Relaxed structures from a DFT study of Zr(NMe2)4 adsorbed on amorphous InGaZnO4 with 6.9 OH per nm²

They can include metastable forms and reference structures, such as a clean host or a free molecule. Learned potentials proposed many of the starting structures, and made any amorphous part.

A slab (C8Ga12H38In12N4O55Zn12Zr), relaxed in r2SCAN+rVV10 with the first 49 atoms held:
142
Lattice="10.829 0 0 0.3179 10.7511 0 0 0 36" pbc="T T F"
H 6.159 1.301 5.038
H 9.985 6.903 5
O 6.706 1.677 5.732
H 1.831 8.44 5.737
O 10.09 6.826 5.95
O 8.868 9.608 6.05
H 6.772 5.285 6.134
O 2.513 8.651 6.381
H 3.297 10.146 6.561
Zn 3.717 7.121 6.902
Zn 6.086 3.032 7.03
O 6.423 4.947 6.963
O 2.601 5.678 7.016
In 7.698 0.346 7.124
Zn 0.766 6.134 7.088
Ga 9.493 8.29 7.071
O 3.888 10.652 7.162
O 5.386 7.717 7.442
O 4.489 2.702 8.114
O 0.259 7.92 8.051
O 1.716 3.176 8.243
Zn 1.709 9.127 8.236
Ga 4.83 9.322 8.173
O 7.258 2.042 8.269
In 2.622 1.39 8.402
H 9.552 5.044 8.396
O 10.501 5.272 8.447
O 8.415 7.617 8.45
O 6.345 10.305 8.376
In 3.377 4.463 8.578
In 6.727 6.307 8.645
O 9.246 10.389 8.787
O 0.994 0.127 8.881
O 3.435 8.629 9.243
In 5.629 1.426 9.6
O 8.09 4.944 9.619
O 4.987 5.459 9.582
Ga 10.218 0.599 9.681
O 9.913 2.411 9.734
Zn 8.079 2.971 9.749
In 10.23 7.105 9.838
In 7.68 9.351 9.783
In 0.573 3.853 9.89
O 3.678 0.929 10.12
O 2.184 5.177 10.183
Zn 4.381 7.154 10.381
O 6.287 7.765 10.385
O 6.467 2.804 10.964
Zn 2.419 8.977 10.968
O 0.552 8.516 10.885
O 6.564 0.061 10.977
O 1.538 2.332 11.103
O 10.393 5.542 11.198
Zn 5.672 4.562 11.284
Ga 8.677 4.986 11.429
O 9.966 0.336 11.532
O 8.751 8.32 11.492
Ga 2.889 1.197 11.881
O 3.32 7.33 11.908
Ga 7.09 7.544 12.055
Ga 10.285 9.333 12.119
O 8.912 3.312 12.185
O 7.178 5.719 12.21
In 2.329 5.426 12.258
O 3.033 10.119 12.326
In 10.758 2.179 12.441
In 6.524 1.23 12.613
O 4.295 4.635 12.682
O 4.443 1.673 12.898
Zn 4.084 8.637 13.171
O 6.004 8.363 13.265
O 0.945 4.069 13.42
O 1.613 1.356 13.498
O 1.231 6.617 13.662
Ga 4.758 3.262 13.795
O 10.736 9.565 13.895
O 6.622 2.882 14.014
Ga 8.402 3.394 13.981
O 7.738 10.693 14.035
H 1.704 7.308 14.161
Zn 1.842 10.318 14.246
O 9.706 2.126 14.437
H 5.892 5.964 14.385
O 9.066 5.042 14.49
Ga 0.159 5.355 14.62
Zn 9.2 0.311 14.719
Ga 6.91 9.177 14.67
O 2.912 8.739 14.756
O 8.209 7.911 15.038
In 1.415 2.634 15.121
O 6.188 5.651 15.249
O 3.594 3.265 15.277
Zn 10.11 8.411 15.402
Ga 7.937 6.15 15.51
H 3.493 8.909 15.511
H 3.692 4.114 15.727
O 5.633 9.464 15.937
O 1.385 0.722 16.041
H 2.724 6.162 16.039
O 10.69 6.717 15.973
O 0.652 4.272 16.134
H 5.532 10.404 16.12
O 9.893 10.122 16.407
H 0.621 0.492 16.587
H 8.071 3.613 17.013
H 4.216 5.835 16.968
C 3.179 6.19 17.03
H 9.194 10.112 17.067
H 10.131 2.476 17.317
H 6.585 4.471 17.448
N 8.343 5.685 17.366
H 3.205 7.231 17.351
C 7.661 4.405 17.645
H 1.258 8.357 17.568
H 2.387 4.436 17.688
Zr 10.751 5.564 17.704
N 2.362 5.411 17.978
H 6.663 6.853 17.994
H 8.234 7.68 18.061
C 7.731 6.725 18.218
C 10.234 2.492 18.404
C 0.895 8.409 18.597
H 0.199 1.779 18.68
H 7.818 4.111 18.688
H 0.307 9.335 18.685
H 9.296 2.103 18.834
N 10.53 3.828 18.875
N 10.929 7.245 18.927
C 2.897 5.502 19.342
H 7.821 6.458 19.277
H 1.768 8.524 19.262
H 3.966 5.263 19.376
H 2.753 6.516 19.713
H 2.357 4.813 19.988
C 10.357 7.383 20.247
C 10.617 3.827 20.322
H 9.735 8.29 20.321
H 9.717 6.534 20.499
H 0.523 3.087 20.678
H 10.926 4.802 20.707
H 9.656 3.569 20.798
H 0.301 7.46 21.031

A slab (C8Ga12H38In12N4O55Zn12Zr), relaxed in r2SCAN+rVV10 with the first 49 atoms held:
142
Lattice="10.829 0 0 0.3179 10.7511 0 0 0 36" pbc="T T F"
H 6.159 1.301 5.038
H 9.985 6.903 5
O 6.706 1.677 5.732
H 1.831 8.44 5.737
O 10.09 6.826 5.95
O 8.868 9.608 6.05
H 6.772 5.285 6.134
O 2.513 8.651 6.381
H 3.297 10.146 6.561
Zn 3.717 7.121 6.902
Zn 6.086 3.032 7.03
O 6.423 4.947 6.963
O 2.601 5.678 7.016
In 7.698 0.346 7.124
Zn 0.766 6.134 7.088
Ga 9.493 8.29 7.071
O 3.888 10.652 7.162
O 5.386 7.717 7.442
O 4.489 2.702 8.114
O 0.259 7.92 8.051
O 1.716 3.176 8.243
Zn 1.709 9.127 8.236
Ga 4.83 9.322 8.173
O 7.258 2.042 8.269
In 2.622 1.39 8.402
H 9.552 5.044 8.396
O 10.501 5.272 8.447
O 8.415 7.617 8.45
O 6.345 10.305 8.376
In 3.377 4.463 8.578
In 6.727 6.307 8.645
O 9.246 10.389 8.787
O 0.994 0.127 8.881
O 3.435 8.629 9.243
In 5.629 1.426 9.6
O 8.09 4.944 9.619
O 4.987 5.459 9.582
Ga 10.218 0.599 9.681
O 9.913 2.411 9.734
Zn 8.079 2.971 9.749
In 10.23 7.105 9.838
In 7.68 9.351 9.783
In 0.573 3.853 9.89
O 3.678 0.929 10.12
O 2.184 5.177 10.183
Zn 4.381 7.154 10.381
O 6.287 7.765 10.385
O 6.467 2.804 10.964
Zn 2.419 8.977 10.968
O 0.557 8.512 10.879
O 6.579 0.071 10.971
O 1.529 2.357 11.121
O 10.398 5.546 11.212
Zn 5.676 4.569 11.29
Ga 8.68 4.981 11.434
O 9.96 0.349 11.525
O 8.757 8.317 11.478
Ga 2.885 1.184 11.861
O 3.303 7.319 11.898
Ga 7.098 7.536 12.062
Ga 10.281 9.346 12.089
O 8.911 3.327 12.222
O 7.189 5.714 12.233
In 2.326 5.421 12.282
O 3.057 10.101 12.32
In 10.751 2.191 12.473
In 6.544 1.263 12.595
O 4.291 4.623 12.676
O 4.446 1.647 12.865
O 6.006 8.389 13.232
Zn 4.095 8.607 13.161
O 1.628 1.323 13.452
O 0.982 4.054 13.521
Ga 4.719 3.227 13.767
O 10.792 9.603 13.84
O 1.401 6.537 13.858
O 6.594 2.941 13.999
Ga 8.394 3.381 14.031
O 7.724 10.749 14.037
Zn 1.892 10.29 14.205
H 1.889 7.259 14.307
O 9.69 2.088 14.426
Ga 6.91 9.204 14.631
Zn 9.203 0.281 14.702
O 9.125 4.922 14.665
O 2.916 8.696 14.746
Ga 0.21 5.34 14.754
H 6.213 5.579 14.769
O 8.278 8.031 14.921
In 1.625 2.573 15.082
O 3.671 3.196 15.293
Zn 10.255 8.457 15.32
H 3.484 8.856 15.515
O 6.605 5.679 15.644
Ga 8.463 6.36 15.71
O 10.389 6.692 15.91
O 5.592 9.448 15.875
O 1.504 0.688 16.025
H 3.959 3.859 16.037
H 4.256 6.539 15.993
H 5.419 10.382 16.027
H 6.845 1.204 16.128
O 0.796 4.144 16.221
H 2.656 5.904 16.432
O 10.056 10.147 16.383
H 0.698 0.456 16.509
H 5.381 1.924 16.798
H 10.865 3.915 16.766
C 3.672 6.093 16.799
H 9.11 2.182 16.889
C 6.421 1.67 17.029
H 9.399 10.114 17.083
N 4.304 4.855 17.258
N 7.163 2.853 17.413
H 6.384 7.671 17.398
Zr 6.404 4.731 17.624
H 3.582 6.834 17.608
N 8.021 6.326 17.658
H 7.912 8.456 17.742
H 6.42 0.921 17.837
C 8.535 2.548 17.755
H 2.502 3.934 17.874
C 7.304 7.572 17.981
H 9.042 3.434 18.153
C 3.483 4.202 18.282
H 9.79 5.354 18.294
H 8.593 1.776 18.539
H 9.793 7.083 18.539
H 3.967 3.289 18.638
C 9.155 6.194 18.576
H 7.066 7.61 19.048
H 3.314 4.854 19.148
H 8.799 6.047 19.602
N 6.237 4.848 19.695
H 5.017 6.566 19.651
H 7.367 3.141 20.167
C 5.518 5.907 20.368
C 6.832 3.952 20.663
H 4.745 5.504 21.039
H 6.18 6.533 20.989
H 6.065 3.499 21.311
H 7.54 4.472 21.328

A slab (C8Ga12H38In12N4O55Zn12Zr), relaxed in r2SCAN+rVV10 with the first 49 atoms held:
142
Lattice="10.829 0 0 0.3179 10.7511 0 0 0 36" pbc="T T F"
H 6.159 1.301 5.038
H 9.985 6.903 5
O 6.706 1.677 5.732
H 1.831 8.44 5.737
O 10.09 6.826 5.95
O 8.868 9.608 6.05
H 6.772 5.285 6.134
O 2.513 8.651 6.381
H 3.297 10.146 6.561
Zn 3.717 7.121 6.902
Zn 6.086 3.032 7.03
O 6.423 4.947 6.963
O 2.601 5.678 7.016
In 7.698 0.346 7.124
Zn 0.766 6.134 7.088
Ga 9.493 8.29 7.071
O 3.888 10.652 7.162
O 5.386 7.717 7.442
O 4.489 2.702 8.114
O 0.259 7.92 8.051
O 1.716 3.176 8.243
Zn 1.709 9.127 8.236
Ga 4.83 9.322 8.173
O 7.258 2.042 8.269
In 2.622 1.39 8.402
H 9.552 5.044 8.396
O 10.501 5.272 8.447
O 8.415 7.617 8.45
O 6.345 10.305 8.376
In 3.377 4.463 8.578
In 6.727 6.307 8.645
O 9.246 10.389 8.787
O 0.994 0.127 8.881
O 3.435 8.629 9.243
In 5.629 1.426 9.6
O 8.09 4.944 9.619
O 4.987 5.459 9.582
Ga 10.218 0.599 9.681
O 9.913 2.411 9.734
Zn 8.079 2.971 9.749
In 10.23 7.105 9.838
In 7.68 9.351 9.783
In 0.573 3.853 9.89
O 3.678 0.929 10.12
O 2.184 5.177 10.183
Zn 4.381 7.154 10.381
O 6.287 7.765 10.385
O 6.467 2.804 10.964
Zn 2.419 8.977 10.968
O 0.556 8.525 10.862
O 6.569 0.063 10.976
O 1.544 2.37 11.12
O 10.391 5.536 11.203
Zn 5.672 4.573 11.29
Ga 8.67 4.981 11.44
O 9.945 0.353 11.519
O 8.751 8.323 11.473
Ga 2.902 1.184 11.863
O 3.303 7.301 11.889
Ga 7.096 7.553 12.079
Ga 10.276 9.345 12.08
O 8.909 3.326 12.238
O 7.177 5.727 12.222
In 2.305 5.403 12.272
O 3.108 10.093 12.31
In 10.753 2.184 12.452
In 6.571 1.25 12.602
O 4.279 4.615 12.68
O 4.473 1.646 12.851
Zn 4.102 8.575 13.145
O 6.022 8.378 13.333
O 1.63 1.303 13.429
O 0.946 4.027 13.54
O 1.272 6.553 13.729
Ga 4.756 3.223 13.752
O 10.828 9.61 13.805
O 6.616 2.911 14.039
O 7.794 10.735 14.019
Ga 8.416 3.37 14.051
H 1.799 7.301 14.117
Zn 1.926 10.276 14.19
O 9.741 2.095 14.452
O 2.781 8.571 14.603
Zn 9.272 0.268 14.702
O 9.084 4.928 14.704
Ga 7.071 9.163 14.666
Ga 0.203 5.344 14.754
H 6.008 6.408 14.807
O 8.461 7.989 14.762
In 1.519 2.532 15.082
O 3.647 3.075 15.244
Zn 10.395 8.402 15.262
H 3.169 8.318 15.48
H 4.368 9.959 15.486
O 6.438 6.267 15.66
Ga 8.464 6.388 15.726
H 5.076 0.583 15.924
O 1.545 0.66 16.015
H 3.815 3.699 15.959
O 10.434 6.667 15.954
O 1.001 4.246 16.186
C 5.068 10.33 16.23
O 10.258 10.112 16.329
H 0.725 0.359 16.444
N 6.218 9.416 16.379
H 7.285 0.252 16.773
O 3.906 7.588 16.752
H 0.517 4.278 17.016
H 3.556 5.107 16.988
H 3.134 7.146 17.116
H 9.709 10.116 17.114
H 7.097 4.334 17.198
H 4.519 10.421 17.172
C 7.176 10.109 17.255
Zr 5.761 7.196 17.543
H 7.985 9.431 17.541
N 8.007 6.203 17.634
H 8.814 4.225 17.658
H 4.115 3.692 17.94
C 7.863 4.749 17.855
C 3.835 4.761 17.988
H 6.676 10.426 18.172
H 9.981 6.124 18.415
H 9.28 7.728 18.358
N 4.885 5.578 18.531
C 9.045 6.679 18.549
H 2.914 4.803 18.597
H 7.578 4.54 18.89
H 3.937 8.098 19.257
N 6.056 8.232 19.325
H 8.719 6.572 19.589
H 8.052 8.714 19.784
C 5.139 5.207 19.907
C 4.735 8.503 19.885
H 5.463 4.157 19.989
H 4.557 9.585 19.982
C 7.053 8.781 20.208
H 5.918 5.837 20.337
H 6.856 9.842 20.43
H 4.234 5.306 20.528
H 4.623 8.057 20.885
H 7.065 8.26 21.179

A slab (C8Ga12H38In12N4O55Zn12Zr), relaxed in r2SCAN+rVV10 with the first 49 atoms held:
142
Lattice="10.829 0 0 0.3179 10.7511 0 0 0 36" pbc="T T F"
H 6.159 1.301 5.038
H 9.985 6.903 5
O 6.706 1.677 5.732
H 1.831 8.44 5.737
O 10.09 6.826 5.95
O 8.868 9.608 6.05
H 6.772 5.285 6.134
O 2.513 8.651 6.381
H 3.297 10.146 6.561
Zn 3.717 7.121 6.902
Zn 6.086 3.032 7.03
O 6.423 4.947 6.963
O 2.601 5.678 7.016
In 7.698 0.346 7.124
Zn 0.766 6.134 7.088
Ga 9.493 8.29 7.071
O 3.888 10.652 7.162
O 5.386 7.717 7.442
O 4.489 2.702 8.114
O 0.259 7.92 8.051
O 1.716 3.176 8.243
Zn 1.709 9.127 8.236
Ga 4.83 9.322 8.173
O 7.258 2.042 8.269
In 2.622 1.39 8.402
H 9.552 5.044 8.396
O 10.501 5.272 8.447
O 8.415 7.617 8.45
O 6.345 10.305 8.376
In 3.377 4.463 8.578
In 6.727 6.307 8.645
O 9.246 10.389 8.787
O 0.994 0.127 8.881
O 3.435 8.629 9.243
In 5.629 1.426 9.6
O 8.09 4.944 9.619
O 4.987 5.459 9.582
Ga 10.218 0.599 9.681
O 9.913 2.411 9.734
Zn 8.079 2.971 9.749
In 10.23 7.105 9.838
In 7.68 9.351 9.783
In 0.573 3.853 9.89
O 3.678 0.929 10.12
O 2.184 5.177 10.183
Zn 4.381 7.154 10.381
O 6.287 7.765 10.385
O 6.467 2.804 10.964
Zn 2.419 8.977 10.968
O 0.552 8.516 10.886
O 6.563 0.058 10.979
O 1.54 2.334 11.099
O 10.396 5.548 11.201
Zn 5.672 4.56 11.284
Ga 8.68 4.99 11.428
O 9.962 0.342 11.531
O 8.747 8.318 11.496
Ga 2.891 1.198 11.88
O 3.315 7.328 11.905
Ga 7.084 7.537 12.054
Ga 10.278 9.339 12.11
O 8.912 3.314 12.177
O 7.177 5.714 12.207
In 2.33 5.42 12.265
O 3.038 10.117 12.327
In 10.762 2.189 12.442
In 6.528 1.222 12.618
O 4.294 4.63 12.682
O 4.449 1.67 12.89
Zn 4.09 8.629 13.166
O 6.01 8.334 13.288
O 0.936 4.069 13.424
O 1.619 1.361 13.49
O 1.295 6.587 13.737
Ga 4.764 3.258 13.79
O 10.728 9.564 13.883
O 6.629 2.879 14.009
Ga 8.403 3.41 13.971
O 7.732 10.67 14.046
H 1.754 7.312 14.202
Zn 1.847 10.316 14.233
O 9.703 2.137 14.429
O 9.075 5.064 14.465
H 5.897 5.985 14.498
Ga 0.164 5.351 14.645
Zn 9.193 0.326 14.707
O 2.906 8.719 14.746
Ga 6.888 9.166 14.703
In 1.43 2.634 15.126
O 8.167 7.92 15.186
O 3.615 3.208 15.274
O 6.22 5.619 15.332
Zn 10.089 8.438 15.383
H 3.497 8.913 15.489
Ga 7.975 6.123 15.579
H 3.783 3.951 15.866
O 5.553 9.498 15.902
O 1.397 0.703 16.016
O 10.613 6.738 15.985
H 5.452 10.442 16.061
O 0.717 4.288 16.154
H 2.3 6.283 16.445
O 9.951 10.162 16.393
H 0.62 0.472 16.546
H 8.846 3.421 16.698
H 7.107 3.763 16.933
H 9.281 10.181 17.082
C 8.117 3.951 17.32
H 1.839 8.392 17.348
N 8.427 5.401 17.35
N 2.255 6.334 17.461
H 3.568 8.014 17.547
H 4.259 5.615 17.596
Zr 10.779 5.591 17.721
H 2.971 4.384 17.789
C 2.55 7.726 17.837
H 1.427 2.648 17.892
C 3.262 5.412 18.006
H 9.602 8.272 18.107
H 6.503 5.807 18.162
H 8.184 3.53 18.328
H 7.675 7.118 18.338
C 7.556 6.034 18.359
H 10.808 1.837 18.501
C 0.73 2.613 18.728
H 2.446 7.83 18.916
N 0.127 3.901 18.971
H 3.296 5.524 19.09
C 10.075 8.23 19.094
H 10.812 9.048 19.136
N 10.677 6.934 19.315
H 7.803 5.681 19.366
H 1.291 2.26 19.608
H 9.295 8.451 19.841
H 9.433 3.033 20.164
C 10.191 3.832 20.204
H 9.676 4.773 20.405
C 0.469 6.878 20.617
H 0.996 5.932 20.752
H 1.192 7.697 20.762
H 10.834 3.607 21.071
H 10.557 6.972 21.427

The free adsorbate (C8H24N4Zr), relaxed in r2SCAN+rVV10:
37
C8H24N4Zr
Zr -0.047 -0.008 0.003
C -0.393 0.692 2.862
N -0.036 -0.427 2.014
C 0.346 -1.592 2.773
H -1.26 0.464 3.5
H 0.434 0.991 3.524
H -0.657 1.57 2.258
H 1.205 -1.388 3.431
H 0.621 -2.407 2.102
H -0.474 -1.944 3.418
C -2.05 0.432 -2.079
N -1.975 0.268 -0.642
C -3.268 0.295 -0.007
H -2.482 1.403 -2.366
H -1.049 0.379 -2.531
H -2.655 -0.355 -2.555
H -3.163 0.163 1.072
H -3.924 -0.506 -0.381
H -3.791 1.247 -0.183
C 0.79 2.841 -1.137
N 1.095 1.684 -0.329
C 2.366 1.819 0.348
H 0.749 3.762 -0.534
H -0.18 2.726 -1.627
H 1.545 3.005 -1.921
H 2.559 0.952 0.991
H 3.206 1.898 -0.36
H 2.397 2.713 0.991
C 0.001 -2.711 -1.519
N 0.784 -1.636 -0.95
C 2.194 -1.793 -1.226
H -1.063 -2.563 -1.315
H 0.127 -2.778 -2.611
H 0.287 -3.688 -1.101
H 2.768 -0.963 -0.804
H 2.591 -2.726 -0.798
H 2.401 -1.819 -2.308
